Relaxed structures from a DFT study of the coincidence interface of Al-terminated θ-CuAl2(001) with Ta-terminated WC-type TaN(0001)

They can include metastable forms and reference structures, such as a clean host or a free molecule. Learned potentials proposed many of the starting structures, and made any amorphous part.

A slab (Al46Cu23N45Ta60), relaxed in r2SCAN with the first 30 atoms held:
174
Lattice="6.0007 6.0007 0 -12.0015 6.0007 0 0 0 32.272" pbc="T T F"
N 0 0 24.83
N 2 2 24.83
N -0.8 2.8 24.83
N -3.6 3.6 24.83
N 4 4 24.83
N -6.401 4.401 24.83
N 1.2 4.801 24.83
N -9.201 5.201 24.83
N -1.6 5.601 24.83
N -4.401 6.401 24.83
N 3.2 6.801 24.83
N -7.201 7.201 24.83
N 0.4 7.601 24.83
N -2.4 8.401 24.83
N -5.201 9.201 24.83
Ta -1.2 1.2 26.272
Ta -4 2 26.272
Ta 0.8 3.2 26.272
Ta -2 4 26.272
Ta -4.801 4.801 26.272
Ta 2.8 5.201 26.272
Ta -7.601 5.601 26.272
Ta 0 6.001 26.272
Ta -10.401 6.401 26.272
Ta -2.8 6.801 26.272
Ta -5.601 7.601 26.272
Ta -8.401 8.401 26.272
Ta -0.8 8.801 26.272
Ta -3.6 9.601 26.272
Ta -6.401 10.401 26.272
Cu -2.105 3.132 7.434
Cu -5.103 6.128 7.416
Cu 0.838 6.173 7.437
Cu -8.115 9.167 7.404
Cu -2.111 9.165 7.449
Cu -11.083 6.14 7.464
Al -0.071 2.149 8.542
Al -4.114 4.135 8.531
Al 1.859 4.156 8.478
Al -7.11 5.159 8.544
Al -1.159 5.162 8.537
Al -9.09 7.149 8.52
Al 2.867 7.115 8.543
Al -3.131 7.171 8.532
Al -6.109 8.132 8.483
Al 4.906 5.175 8.551
Al -0.118 8.171 8.593
Al -4.117 10.135 8.584
Cu -2.112 3.112 9.802
Cu -5.105 6.141 9.819
Cu 0.856 6.128 9.835
Cu -8.113 9.162 9.778
Cu -2.114 9.154 9.849
Cu -11.082 6.145 9.874
Al -4.22 2.219 10.893
Al 1.849 2.208 10.93
Al -0.07 4.045 10.92
Al -3.08 5.172 10.924
Al 2.925 5.189 10.891
Al -7.141 7.111 10.888
Al -6.024 10.059 10.888
Al -1.111 1.09 10.966
Al -6.09 4.132 10.987
Al -9.005 5.224 10.983
Al -1.212 7.066 10.956
Al -4.149 8.167 10.962
Cu -2.15 3.065 12.227
Cu -8.129 9.238 12.211
Cu 0.874 6.08 12.294
Cu -11.036 6.188 12.333
Cu -5.118 6.153 12.289
Cu -2.117 9.145 12.287
Al 2.979 6.952 13.021
Al -0.052 8.193 13.149
Al 1.615 3.868 13.206
Al -4.127 4.144 13.231
Al 4.966 5.143 13.177
Al -1.262 5.158 13.151
Al -8.895 7.155 13.167
Al -6.157 8.15 13.201
Al -4.182 10.034 13.164
Al -3.114 7.161 13.438
Al -7.08 5.101 13.494
Al -0.44 1.845 13.631
Cu -2.197 9.215 14.984
Al -2.613 2.684 15.193
Cu -2.795 5.203 15.238
Cu -11.62 5.846 15.179
Al -5.103 6.193 15.207
Cu 3.924 6.192 15.214
Al 1.456 6.324 15.17
Al -8.104 9.696 15.157
Cu -7.4 7.224 15.304
Al 1.699 2.057 15.425
Al -5.393 3.342 15.38
Al -0.249 4.113 15.432
Al -9.207 5.442 15.361
Al -1.103 7.022 15.371
Al -5.165 9.136 15.365
Ta -1.161 1.214 17.517
Ta 2.82 5.175 17.536
Ta -2.84 6.812 17.54
Ta 2.011 7.982 17.528
Ta -6.416 10.425 17.527
Ta -1.997 3.98 17.591
Ta -4.763 4.791 17.592
Ta -7.558 5.575 17.563
Ta 0.036 5.969 17.571
Ta -10.4 6.389 17.617
Ta -5.615 7.598 17.572
Ta -8.407 8.386 17.579
Ta -0.82 8.787 17.595
Ta -3.578 9.605 17.562
Ta 0.827 3.2 17.69
N -0.013 0.008 19.037
N -3.602 3.59 19.042
N 3.999 4.004 19.028
N -9.187 5.2 19.04
N -1.614 5.615 19.029
N -4.408 6.408 19.041
N 3.219 6.794 19.001
N -7.207 7.19 19.044
N 0.396 7.606 19.028
N -2.413 8.403 19.047
N -5.208 9.215 19.03
N -0.807 2.803 19.06
N -6.391 4.396 19.052
N 1.208 4.818 19.068
N -9.99 7.992 19.081
Ta -1.196 1.197 20.471
Ta 0.807 3.198 20.506
Ta -1.998 3.999 20.481
Ta -4.796 4.796 20.481
Ta 2.809 5.2 20.473
Ta -7.595 5.595 20.48
Ta 0.002 6.003 20.478
Ta -10.396 6.394 20.491
Ta -2.798 6.799 20.472
Ta -5.598 7.6 20.476
Ta 2.007 7.995 20.466
Ta -8.393 8.397 20.486
Ta -0.797 8.798 20.481
Ta -3.598 9.598 20.476
Ta -6.397 10.398 20.467
N -0.802 2.799 21.938
N -3.6 3.598 21.93
N -6.399 4.399 21.935
N 1.204 4.805 21.938
N -9.199 5.198 21.936
N -1.6 5.603 21.931
N 5.999 5.999 21.931
N -4.4 6.401 21.931
N 3.203 6.801 21.927
N -7.198 7.199 21.934
N 0.403 7.601 21.93
N -9.997 7.999 21.943
N -2.401 8.4 21.932
N -5.2 9.202 21.93
N -7.997 10.003 21.931
Ta -1.196 1.196 23.387
Ta 0.805 3.197 23.394
Ta -1.996 3.997 23.389
Ta -4.796 4.796 23.388
Ta 2.806 5.198 23.387
Ta -7.596 5.596 23.389
Ta 0.005 5.998 23.388
Ta -10.397 6.396 23.392
Ta -2.796 6.797 23.387
Ta -5.596 7.597 23.387
Ta 2.005 7.997 23.385
Ta -8.395 8.397 23.391
Ta -0.795 8.797 23.388
Ta -3.596 9.597 23.388
Ta -6.396 10.397 23.386

A slab (Al48Cu24N45Ta60), relaxed in r2SCAN with the first 30 atoms held:
177
Lattice="6.0007 6.0007 0 -12.0015 6.0007 0 0 0 32.272" pbc="T T F"
N 0 0 24.83
N 2 2 24.83
N -0.8 2.8 24.83
N -3.6 3.6 24.83
N 4 4 24.83
N -6.401 4.401 24.83
N 1.2 4.801 24.83
N -9.201 5.201 24.83
N -1.6 5.601 24.83
N -4.401 6.401 24.83
N 3.2 6.801 24.83
N -7.201 7.201 24.83
N 0.4 7.601 24.83
N -2.4 8.401 24.83
N -5.201 9.201 24.83
Ta -1.2 1.2 26.272
Ta -4 2 26.272
Ta 0.8 3.2 26.272
Ta -2 4 26.272
Ta -4.801 4.801 26.272
Ta 2.8 5.201 26.272
Ta -7.601 5.601 26.272
Ta 0 6.001 26.272
Ta -10.401 6.401 26.272
Ta -2.8 6.801 26.272
Ta -5.601 7.601 26.272
Ta -8.401 8.401 26.272
Ta -0.8 8.801 26.272
Ta -3.6 9.601 26.272
Ta -6.401 10.401 26.272
Cu -5.652 5.497 6.781
Cu 0.364 5.521 6.818
Cu -8.625 8.536 6.849
Cu -2.682 8.562 6.816
Cu -2.6 2.478 6.851
Cu -5.641 11.524 6.888
Al -4.621 3.491 7.911
Al 1.381 3.523 7.943
Al -1.657 4.511 7.93
Al -7.688 4.559 7.93
Al -3.634 6.529 7.891
Al -6.643 7.515 7.918
Al -0.666 7.524 7.905
Al -0.586 1.555 8.021
Al 4.368 4.534 8.01
Al 2.387 6.486 7.955
Al -9.661 6.555 7.983
Al -4.683 9.507 8.012
Cu -5.642 5.513 9.147
Cu -2.639 2.493 9.245
Cu 0.364 5.509 9.185
Cu -2.631 8.532 9.217
Cu -8.635 8.532 9.255
Cu -5.645 11.545 9.286
Al -6.594 3.449 10.339
Al -3.577 4.549 10.335
Al -7.719 6.442 10.346
Al -1.713 6.48 10.332
Al -4.672 7.6 10.328
Al 1.294 1.562 10.422
Al -0.603 3.444 10.359
Al 2.424 4.594 10.384
Al 1.32 7.559 10.383
Al -6.545 9.493 10.397
Al -3.618 10.571 10.404
Al 4.358 6.515 10.487
Cu 0.338 5.479 11.536
Cu -5.645 5.55 11.489
Cu -8.664 8.483 11.613
Cu -2.648 2.467 11.694
Cu -2.626 8.562 11.68
Cu -5.66 11.577 11.775
Al -4.705 3.429 12.646
Al 4.255 4.569 12.616
Al -1.762 4.449 12.735
Al -3.539 6.539 12.704
Al -0.691 7.533 12.701
Al -6.467 7.675 12.713
Al 1.157 3.364 12.787
Al -7.665 4.597 12.771
Al -9.699 6.548 12.913
Al 2.228 6.576 12.884
Al -4.488 9.666 12.866
Al -0.992 1.231 13.27
Cu -5.483 5.478 13.787
Cu 0.147 5.509 13.871
Cu -8.517 8.643 14.002
Al -0.751 3.197 15.222
Al -3.619 3.611 15.22
Al 0.467 7.584 15.228
Cu -5.63 11.759 15.165
Al 1.657 1.826 15.336
Al 1.66 4.54 15.344
Al 4.231 4.634 15.336
Al -9.206 5.08 15.274
Al -1.765 5.818 15.279
Cu 3.063 6.939 15.31
Al -7.104 6.985 15.281
Cu -2.42 8.435 15.324
Al -5.334 9.211 15.336
Al -6.625 4.216 15.367
Al -4.318 6.71 15.394
Ta -1.179 1.194 17.502
Ta -8.401 8.424 17.487
Ta 0.796 3.188 17.582
Ta -2.014 4.003 17.552
Ta -4.818 4.808 17.565
Ta 2.829 5.216 17.614
Ta -7.62 5.595 17.592
Ta 0.021 5.962 17.554
Ta -10.381 6.368 17.6
Ta -2.789 6.793 17.607
Ta -5.615 7.614 17.6
Ta 1.998 8.001 17.56
Ta -0.786 8.752 17.581
Ta -3.579 9.57 17.598
Ta -6.363 10.401 17.613
N -0.003 0.015 19.048
N -0.813 2.794 19.024
N -3.615 3.608 19.032
N -6.405 4.393 19.039
N 1.202 4.799 19.046
N -1.594 5.594 19.039
N 3.216 6.824 19.026
N -7.22 7.215 19.036
N 0.405 7.58 19.035
N -9.986 8.004 19.022
N -7.997 9.999 19.035
N -9.205 5.188 19.061
N -4.408 6.4 19.051
N -2.398 8.396 19.061
N -5.194 9.204 19.066
Ta -1.195 1.201 20.467
Ta -3.996 1.997 20.472
Ta 0.804 3.197 20.474
Ta -1.999 3.995 20.471
Ta -4.8 4.795 20.476
Ta 2.807 5.2 20.48
Ta -7.599 5.597 20.483
Ta 0.006 5.992 20.475
Ta -10.397 6.401 20.482
Ta -2.798 6.792 20.488
Ta -5.601 7.598 20.487
Ta -8.398 8.4 20.467
Ta -0.794 8.793 20.483
Ta -3.595 9.594 20.493
Ta -6.397 10.401 20.487
N 0 0.003 21.934
N 2.002 2.002 21.931
N -0.8 2.8 21.928
N -3.599 3.598 21.929
N 4.001 4 21.933
N -6.401 4.398 21.934
N 1.202 4.799 21.932
N -9.2 5.201 21.939
N -1.598 5.596 21.932
N -4.401 6.398 21.936
N 3.203 6.802 21.93
N -7.203 7.201 21.934
N 0.403 7.598 21.931
N -2.398 8.398 21.939
N -5.201 9.2 21.941
Ta -1.196 1.197 23.386
Ta 0.805 3.196 23.386
Ta -1.996 3.995 23.386
Ta -4.796 4.795 23.388
Ta 2.805 5.197 23.387
Ta -7.596 5.596 23.39
Ta 0.005 5.996 23.387
Ta -10.397 6.398 23.389
Ta -2.795 6.795 23.391
Ta -5.597 7.596 23.391
Ta 2.005 7.996 23.386
Ta -8.397 8.398 23.386
Ta -0.795 8.795 23.39
Ta -3.596 9.596 23.393
Ta -6.397 10.398 23.39

A slab (Al48Cu24N45Ta60), relaxed in r2SCAN with the first 30 atoms held:
177
Lattice="6.0007 6.0007 0 -12.0015 6.0007 0 0 0 32.272" pbc="T T F"
N 0 0 24.83
N 2 2 24.83
N -0.8 2.8 24.83
N -3.6 3.6 24.83
N 4 4 24.83
N -6.401 4.401 24.83
N 1.2 4.801 24.83
N -9.201 5.201 24.83
N -1.6 5.601 24.83
N -4.401 6.401 24.83
N 3.2 6.801 24.83
N -7.201 7.201 24.83
N 0.4 7.601 24.83
N -2.4 8.401 24.83
N -5.201 9.201 24.83
Ta -1.2 1.2 26.272
Ta -4 2 26.272
Ta 0.8 3.2 26.272
Ta -2 4 26.272
Ta -4.801 4.801 26.272
Ta 2.8 5.201 26.272
Ta -7.601 5.601 26.272
Ta 0 6.001 26.272
Ta -10.401 6.401 26.272
Ta -2.8 6.801 26.272
Ta -5.601 7.601 26.272
Ta -8.401 8.401 26.272
Ta -0.8 8.801 26.272
Ta -3.6 9.601 26.272
Ta -6.401 10.401 26.272
Cu -8.863 8.925 6.939
Cu -2.897 8.943 6.892
Cu -5.867 5.9 6.975
Cu 0.111 5.936 6.984
Cu -11.961 6.001 6.968
Cu -2.908 2.952 7.058
Al -7.898 4.959 8.032
Al -9.941 6.944 8.032
Al -3.874 6.922 8.046
Al -0.897 7.935 8.031
Al -4.905 9.991 7.995
Al 1.123 3.944 8.054
Al -1.89 4.937 8.14
Al 4.079 4.953 8.072
Al 2.11 6.95 8.136
Al -6.846 7.94 8.08
Al -0.884 2.002 8.172
Al -4.916 3.894 8.198
Cu -8.907 8.937 9.311
Cu -2.897 8.942 9.261
Cu -5.874 5.942 9.384
Cu 0.113 5.942 9.383
Cu -5.936 11.941 9.374
Cu -2.883 2.939 9.466
Al -9.87 5.007 10.447
Al 1.023 1.984 10.474
Al -6.824 3.899 10.46
Al 2.189 5.01 10.493
Al -7.939 6.873 10.473
Al -1.966 6.871 10.468
Al -4.96 7.987 10.472
Al 1.073 8.011 10.538
Al -6.87 9.912 10.525
Al -0.872 3.891 10.565
Al -3.865 4.951 10.633
Al 4.095 6.936 10.649
Cu -2.873 8.951 11.6
Cu 0.113 5.927 11.749
Cu -8.932 8.943 11.674
Cu -5.857 5.942 11.846
Cu -5.927 11.92 11.831
Cu -2.885 2.948 11.945
Al -5.007 9.831 12.741
Al -7.873 5.017 12.837
Al -9.888 6.819 12.788
Al 2.154 6.861 12.804
Al -6.919 7.877 12.837
Al -0.765 8.101 12.822
Al 0.933 3.73 12.856
Al -1.899 5.009 12.938
Al -3.816 6.943 12.879
Al 4.129 4.853 13.071
Al -4.866 4.123 13.195
Al -1.031 1.633 13.319
Cu -2.935 9.11 13.924
Cu -8.952 8.751 14.035
Cu 0.204 5.989 14.165
Cu -2.898 2.997 14.513
Cu -5.892 6.125 14.95
Al -6.83 9.103 15.246
Al 1.014 1.763 15.26
Al -0.688 3.926 15.295
Al -3.301 5.264 15.32
Cu 5.355 5.771 15.292
Al -8.395 6.715 15.254
Al 3.03 6.681 15.347
Al -1.604 7.316 15.295
Al 0.787 8.313 15.276
Al -4.392 10.742 15.255
Al -7.277 4.096 15.358
Al 1.881 4.368 15.356
Al -4.216 7.865 15.405
Ta 0.038 5.986 17.431
Ta -10.38 6.367 17.534
Ta -8.433 8.428 17.523
Ta -1.171 1.228 17.55
Ta -3.945 2.004 17.619
Ta 0.778 3.214 17.594
Ta -2.041 3.999 17.598
Ta -4.852 4.778 17.556
Ta 2.873 5.223 17.625
Ta -7.592 5.585 17.599
Ta -2.831 6.771 17.603
Ta -5.667 7.597 17.57
Ta -0.767 8.746 17.604
Ta -3.547 9.544 17.585
Ta -6.36 10.381 17.584
N 0 0.016 19.031
N 2 2.002 19.025
N 1.207 4.82 19.024
N -9.2 5.188 19.041
N -1.58 5.594 19.014
N -4.434 6.387 19.041
N -7.231 7.214 19.043
N 0.42 7.574 19.029
N -5.191 9.188 19.04
N -7.983 9.993 19.044
N -0.805 2.811 19.057
N -3.625 3.618 19.07
N -6.41 4.389 19.06
N 3.23 6.818 19.066
N -2.396 8.381 19.063
Ta -1.186 1.201 20.482
Ta -3.992 1.996 20.49
Ta 0.809 3.203 20.476
Ta -1.994 3.999 20.483
Ta -4.804 4.795 20.484
Ta 2.811 5.2 20.483
Ta -7.603 5.593 20.482
Ta 0.009 5.994 20.458
Ta -10.397 6.399 20.466
Ta -2.798 6.789 20.482
Ta -5.603 7.593 20.478
Ta -8.399 8.399 20.47
Ta -0.795 8.786 20.487
Ta -3.597 9.591 20.481
Ta -6.392 10.398 20.478
N -0.795 2.802 21.935
N -3.6 3.6 21.939
N -6.403 4.396 21.937
N 1.203 4.802 21.93
N -9.202 5.198 21.933
N -1.595 5.599 21.93
N -11.996 6.001 21.932
N -4.403 6.398 21.935
N 3.206 6.8 21.938
N -7.203 7.199 21.932
N 0.402 7.594 21.933
N -9.999 8 21.928
N -2.4 8.395 21.936
N -5.2 9.198 21.933
N -7.997 10 21.932
Ta -1.193 1.196 23.389
Ta 0.806 3.197 23.387
Ta -1.995 3.997 23.389
Ta -4.797 4.795 23.391
Ta 2.806 5.196 23.389
Ta -7.598 5.595 23.389
Ta 0.006 5.995 23.385
Ta -10.396 6.397 23.386
Ta -2.796 6.795 23.389
Ta -5.597 7.596 23.388
Ta 2.006 7.996 23.391
Ta -8.396 8.397 23.386
Ta -0.796 8.795 23.39
Ta -3.597 9.596 23.389
Ta -6.395 10.397 23.388

A slab (Al48Cu24N45Ta60), relaxed in r2SCAN with the first 30 atoms held:
177
Lattice="6.0007 6.0007 0 -12.0015 6.0007 0 0 0 32.272" pbc="T T F"
N 0 0 24.83
N 2 2 24.83
N -0.8 2.8 24.83
N -3.6 3.6 24.83
N 4 4 24.83
N -6.401 4.401 24.83
N 1.2 4.801 24.83
N -9.201 5.201 24.83
N -1.6 5.601 24.83
N -4.401 6.401 24.83
N 3.2 6.801 24.83
N -7.201 7.201 24.83
N 0.4 7.601 24.83
N -2.4 8.401 24.83
N -5.201 9.201 24.83
Ta -1.2 1.2 26.272
Ta -4 2 26.272
Ta 0.8 3.2 26.272
Ta -2 4 26.272
Ta -4.801 4.801 26.272
Ta 2.8 5.201 26.272
Ta -7.601 5.601 26.272
Ta 0 6.001 26.272
Ta -10.401 6.401 26.272
Ta -2.8 6.801 26.272
Ta -5.601 7.601 26.272
Ta -8.401 8.401 26.272
Ta -0.8 8.801 26.272
Ta -3.6 9.601 26.272
Ta -6.401 10.401 26.272
Cu -6.953 4.9 6.895
Cu -6.935 10.858 6.943
Cu -3.903 7.869 6.979
Cu 2.06 7.897 6.982
Cu -10.017 7.974 6.978
Cu -0.961 4.91 7.063
Al -10.953 5.943 8.038
Al -4.931 5.878 8.048
Al -8.011 6.903 7.993
Al 4.046 6.875 8.043
Al 0.063 8.905 8.027
Al -2.976 9.908 8.033
Al -2.946 3.897 8.144
Al 3.033 3.936 8.088
Al 1.04 5.9 8.137
Al -5.939 8.853 8.081
Al -0.02 2.883 8.19
Al -1.899 6.924 8.207
Cu -6.951 4.904 9.262
Cu -6.945 10.908 9.316
Cu -9.949 7.943 9.381
Cu -3.949 7.879 9.387
Cu 2.054 7.894 9.381
Cu -0.946 4.89 9.471
Al 0.012 0.979 10.486
Al -4.878 3.97 10.465
Al 2.983 5.817 10.49
Al -9.015 5.877 10.454
Al -0.016 6.934 10.541
Al -5.995 6.97 10.476
Al -1.909 8.829 10.465
Al -7.917 8.872 10.53
Al -4.881 9.943 10.477
Al -1.894 2.875 10.568
Al -2.959 5.871 10.635
Al 1.059 3.911 10.654
Cu -6.955 4.879 11.6
Cu 2.067 7.891 11.747
Cu -6.953 10.935 11.678
Cu -9.924 7.932 11.839
Cu -0.954 4.89 11.946
Cu -3.95 7.861 11.852
Al -7.837 7.01 12.749
Al -10.828 5.891 12.795
Al 1.131 5.853 12.814
Al -0.101 8.77 12.822
Al -5.888 8.918 12.838
Al -3.022 9.879 12.841
Al -1.74 1.072 12.858
Al -3.013 3.904 12.935
Al -4.947 5.821 12.881
Al 3.136 3.877 13.079
Al -2.121 6.873 13.194
Al 0.351 3.026 13.316
Cu -7.109 4.932 13.923
Cu -6.76 10.953 14.038
Cu 2.01 7.811 14.16
Cu -0.998 4.902 14.512
Cu -4.124 7.889 14.934
Al -7.114 8.826 15.244
Al 0.227 0.976 15.262
Cu 2.221 2.616 15.289
Al -1.926 2.689 15.292
Al -5.323 3.608 15.297
Al 1.317 4.947 15.349
Al -3.265 5.302 15.32
Al -8.745 6.368 15.259
Al -0.302 7.213 15.275
Al -4.725 10.384 15.251
Al 3.617 6.123 15.355
Al -5.869 6.218 15.405
Al -2.095 9.27 15.355
Ta 2.014 7.966 17.433
Ta -10.369 6.38 17.534
Ta -6.431 10.435 17.521
Ta -1.217 1.222 17.594
Ta 0.772 3.168 17.552
Ta -1.998 4.041 17.597
Ta -4.771 4.833 17.603
Ta 2.774 5.131 17.626
Ta -7.541 5.551 17.589
Ta -0.005 5.945 17.618
Ta -2.778 6.853 17.556
Ta -5.598 7.669 17.568
Ta -8.383 8.36 17.584
Ta -0.745 8.769 17.604
Ta -3.585 9.596 17.598
N 1.983 2 19.032
N -3.594 3.581 19.014
N -9.189 5.201 19.042
N 5.997 6.002 19.025
N -4.387 6.436 19.041
N 3.179 6.795 19.024
N -7.188 7.193 19.04
N 0.427 7.581 19.029
N -5.214 9.233 19.042
N -7.994 9.984 19.044
N -0.812 2.805 19.057
N -6.38 4.397 19.064
N 1.181 4.772 19.066
N -1.618 5.626 19.069
N -2.39 8.413 19.06
Ta -1.203 1.192 20.476
Ta 0.798 3.188 20.483
Ta -1.999 3.996 20.482
Ta -4.788 4.8 20.482
Ta 2.801 5.191 20.483
Ta -7.59 5.598 20.482
Ta 0.004 5.993 20.49
Ta -10.4 6.397 20.466
Ta -2.795 6.806 20.483
Ta -5.593 7.605 20.478
Ta 2.006 7.993 20.458
Ta -8.398 8.393 20.478
Ta -0.785 8.797 20.487
Ta -3.593 9.605 20.482
Ta -6.399 10.4 20.47
N -0.802 2.796 21.935
N -3.599 3.596 21.93
N -6.395 4.401 21.936
N 1.2 4.796 21.938
N -9.199 5.202 21.932
N -1.6 5.601 21.939
N -4.398 6.404 21.935
N 3.198 6.798 21.93
N -7.197 7.201 21.933
N 0.406 7.6 21.933
N -10.002 7.996 21.932
N -2.396 8.404 21.937
N -5.199 9.204 21.932
N -8 9.998 21.932
N -6 12 21.928
Ta -1.197 1.194 23.387
Ta 0.804 3.194 23.389
Ta -1.996 3.995 23.389
Ta -4.794 4.797 23.389
Ta 2.805 5.195 23.389
Ta -7.595 5.597 23.389
Ta 0.005 5.996 23.391
Ta -10.397 6.396 23.386
Ta -2.795 6.798 23.39
Ta -5.595 7.598 23.388
Ta 2.006 7.996 23.385
Ta -8.397 8.396 23.388
Ta -0.793 8.797 23.39
Ta -3.595 9.598 23.389
Ta -6.396 10.397 23.386

A slab (Al50Cu25N45Ta60), relaxed in r2SCAN with the first 30 atoms held:
180
Lattice="6.0007 6.0007 0 -12.0015 6.0007 0 0 0 32.272" pbc="T T F"
N 0 0 24.83
N 2 2 24.83
N -0.8 2.8 24.83
N -3.6 3.6 24.83
N 4 4 24.83
N -6.401 4.401 24.83
N 1.2 4.801 24.83
N -9.201 5.201 24.83
N -1.6 5.601 24.83
N -4.401 6.401 24.83
N 3.2 6.801 24.83
N -7.201 7.201 24.83
N 0.4 7.601 24.83
N -2.4 8.401 24.83
N -5.201 9.201 24.83
Ta -1.2 1.2 26.272
Ta -4 2 26.272
Ta 0.8 3.2 26.272
Ta -2 4 26.272
Ta -4.801 4.801 26.272
Ta 2.8 5.201 26.272
Ta -7.601 5.601 26.272
Ta 0 6.001 26.272
Ta -10.401 6.401 26.272
Ta -2.8 6.801 26.272
Ta -5.601 7.601 26.272
Ta -8.401 8.401 26.272
Ta -0.8 8.801 26.272
Ta -3.6 9.601 26.272
Ta -6.401 10.401 26.272
Cu -9.217 8.463 6.53
Cu -6.222 11.483 6.532
Cu -3.186 2.376 6.626
Cu -6.165 5.449 6.552
Cu -0.167 5.474 6.642
Cu -3.148 8.431 6.563
Al 3.807 4.455 7.624
Al -10.228 6.471 7.622
Al -7.18 7.486 7.614
Al -5.18 9.473 7.612
Al -1.171 1.463 7.739
Al -5.144 3.447 7.696
Al 0.789 3.45 7.704
Al -2.149 4.384 7.724
Al -8.208 4.483 7.655
Al -4.12 6.4 7.665
Al 1.83 6.409 7.813
Al -1.138 7.465 7.755
Cu -6.177 5.452 8.918
Cu -3.183 8.443 8.934
Cu -9.211 8.467 8.92
Cu -6.208 11.451 8.941
Cu -3.183 2.438 9.039
Cu -0.212 5.438 9.044
Al -8.259 6.396 10.006
Al -7.16 9.404 10.031
Al -4.138 10.522 10.023
Al 0.749 1.492 10.084
Al -4.125 4.493 10.123
Al -5.23 7.49 10.059
Al -1.128 9.378 10.091
Al -1.13 3.369 10.19
Al 1.82 4.494 10.17
Al -2.262 6.409 10.158
Al 3.786 6.431 10.178
Al 0.783 7.467 10.205
Cu -6.192 5.413 11.288
Cu -9.226 8.434 11.3
Cu -3.168 8.5 11.347
Cu -6.179 11.469 11.354
Cu -3.144 2.444 11.47
Cu -0.224 5.404 11.451
Al -5.274 9.304 12.239
Al -5.26 3.376 12.445
Al -8.325 4.625 12.416
Al 3.684 4.555 12.359
Al -7.183 7.384 12.371
Al -2.319 4.541 12.526
Al -4.201 6.529 12.504
Al -1.207 7.512 12.502
Al 1.777 6.434 12.601
Al 0.758 3.397 12.715
Al -10.333 6.578 12.676
Al -1.192 1.359 12.807
Cu -8.916 8.535 13.63
Cu -6.193 5.431 13.664
Cu -6.248 10.947 13.679
Cu -3.338 8.762 13.803
Cu -3.302 2.535 13.919
Cu -0.394 5.538 13.889
Al -9.94 5.246 15.138
Al 0.824 7.238 15.136
Al -5.027 3.804 15.185
Al -7.619 4.1 15.175
Al -7.39 7.063 15.208
Al -1.802 7.455 15.2
Al -5.405 9.08 15.219
Al -0.881 2.867 15.321
Al 1.382 4.557 15.251
Al -2.52 4.916 15.312
Al -4.554 6.589 15.267
Al 3.463 6.648 15.28
Al -7.959 10.032 15.278
Al 1.77 1.924 15.414
Cu -0.111 0.354 15.509
Ta -3.981 2.002 17.53
Ta -0.011 5.982 17.51
Ta -0.767 8.794 17.479
Ta -3.58 9.579 17.506
Ta 0.8 3.197 17.616
Ta -4.763 4.81 17.596
Ta 2.799 5.203 17.559
Ta -7.621 5.581 17.554
Ta -10.397 6.39 17.635
Ta -2.798 6.76 17.579
Ta -5.624 7.599 17.559
Ta -8.401 8.397 17.581
Ta -6.378 10.403 17.567
Ta -1.197 1.203 17.659
Ta -1.966 3.951 17.672
N 4.002 4.008 19.035
N -6.402 4.397 19.012
N 1.196 4.807 19.039
N -9.202 5.178 19.03
N -1.599 5.605 19.046
N -4.412 6.418 19.045
N -7.214 7.201 19.034
N 0.412 7.585 18.985
N -2.388 8.396 19.002
N -5.192 9.207 19.015
N 2.005 2.004 19.065
N -0.789 2.792 19.102
N -3.611 3.601 19.056
N 6 5.999 19.066
N 3.19 6.802 19.052
Ta -0.796 8.796 20.448
Ta -1.197 1.193 20.508
Ta 0.808 3.198 20.501
Ta -1.998 3.999 20.504
Ta -4.803 4.798 20.477
Ta 2.803 5.198 20.481
Ta -7.597 5.592 20.468
Ta 0.005 5.999 20.465
Ta -10.394 6.393 20.495
Ta -2.796 6.802 20.473
Ta -5.598 7.599 20.472
Ta 1.999 7.996 20.471
Ta -8.394 8.398 20.482
Ta -3.593 9.592 20.459
Ta -6.395 10.394 20.479
N -0.798 2.8 21.95
N -3.605 3.599 21.936
N -6.402 4.396 21.922
N 1.201 4.804 21.936
N -9.196 5.193 21.928
N -1.598 5.605 21.934
N -4.401 6.402 21.928
N 3.196 6.799 21.938
N -7.199 7.197 21.928
N 0.398 7.601 21.921
N -9.997 7.999 21.941
N -2.396 8.401 21.92
N -5.196 9.198 21.925
N -7.999 10 21.933
N -5.998 11.996 21.942
Ta -1.196 1.195 23.397
Ta 0.806 3.197 23.396
Ta -1.997 3.998 23.394
Ta -4.798 4.797 23.386
Ta 2.805 5.196 23.391
Ta -7.596 5.595 23.385
Ta 0.004 5.999 23.386
Ta -10.395 6.394 23.393
Ta -2.796 6.798 23.385
Ta -5.595 7.596 23.386
Ta 2.002 7.997 23.387
Ta -8.395 8.395 23.39
Ta -0.796 8.797 23.38
Ta -3.595 9.595 23.383
Ta -6.395 10.395 23.39
